Relaxed surfaces of Nb2AlC (P63/mmc)

Miller indices refer to the conventional cell with roughly a = 3.1 Å, c = 13.9 Å. A slab's termination, or an adsorbate's site, needn't be the most stable one. Unless it was free, the lattice is the bulk crystal's, which may come from another functional.

A (0001) slab (2 Al, 2 C and 4 Nb atoms), relaxed in RPBE with the first 4 atoms held:
8
Lattice="3.1335 0 0 -1.5668 2.7137 0 0 0 26.5347" pbc="T T F"
Al 0 1.809 6.165
Nb 1.567 0.905 8.402
C 0 0 9.644
Nb 0 1.809 10.886
Al 1.567 0.905 13.137
Nb 0 1.809 15.419
C 0 0 16.672
Nb 1.567 0.905 17.841

A (0001) slab with H added as an adsorbate (8 Al, 8 C, 1 H and 16 Nb atoms), relaxed in RPBE with the first 16 atoms held:
33
Lattice="6.267 0 0 -3.1335 5.4274 0 0 0 26.5347" pbc="T T F"
Al 0 1.809 6.165
Al 3.134 1.809 6.165
Al -1.567 4.523 6.165
Al 1.567 4.523 6.165
Nb 1.567 0.905 8.402
Nb 4.7 0.905 8.402
Nb 0 3.618 8.402
Nb 3.134 3.618 8.402
C 0 0 9.644
C 3.134 0 9.644
C -1.567 2.714 9.644
C 1.567 2.714 9.644
Nb 0 1.809 10.886
Nb 3.134 1.809 10.886
Nb -1.567 4.523 10.886
Nb 1.567 4.523 10.886
Al 1.567 0.908 13.142
Al 4.7 0.905 13.144
Al 0.003 3.617 13.142
Al 3.131 3.617 13.142
Nb 0.002 1.81 15.427
Nb 3.132 1.81 15.427
Nb -1.567 4.523 15.415
Nb 1.567 4.521 15.427
C 1.567 2.714 16.635
C 3.135 0.001 16.679
C 6.265 0.001 16.679
C 4.7 2.712 16.679
Nb 1.567 0.909 17.845
Nb 0.004 3.616 17.845
Nb 3.13 3.616 17.845
Nb 4.7 0.905 17.857
H -1.567 4.523 18.869

A (0001) slab with H added as an adsorbate (8 Al, 8 C, 1 H and 16 Nb atoms), relaxed in RPBE with the first 16 atoms held:
33
Lattice="6.267 0 0 -3.1335 5.4274 0 0 0 26.5347" pbc="T T F"
Al 0 1.809 6.165
Al 3.134 1.809 6.165
Al -1.567 4.523 6.165
Al 1.567 4.523 6.165
Nb 1.567 0.905 8.402
Nb 4.7 0.905 8.402
Nb 0 3.618 8.402
Nb 3.134 3.618 8.402
C 0 0 9.644
C 3.134 0 9.644
C -1.567 2.714 9.644
C 1.567 2.714 9.644
Nb 0 1.809 10.886
Nb 3.134 1.809 10.886
Nb -1.567 4.523 10.886
Nb 1.567 4.523 10.886
Al 1.571 0.907 13.14
Al 4.696 0.907 13.14
Al 0 3.618 13.138
Al 3.134 3.613 13.14
Nb 0 1.817 15.416
Nb 3.134 1.809 15.431
Nb -1.56 4.519 15.416
Nb 1.56 4.519 15.416
C 0 0 16.614
C 3.134 0 16.683
C -1.567 2.714 16.683
C 1.567 2.714 16.683
Nb 0 3.618 17.828
Nb 1.537 0.888 17.855
Nb 4.73 0.888 17.855
Nb 3.134 3.652 17.855
H 0 0 19.018
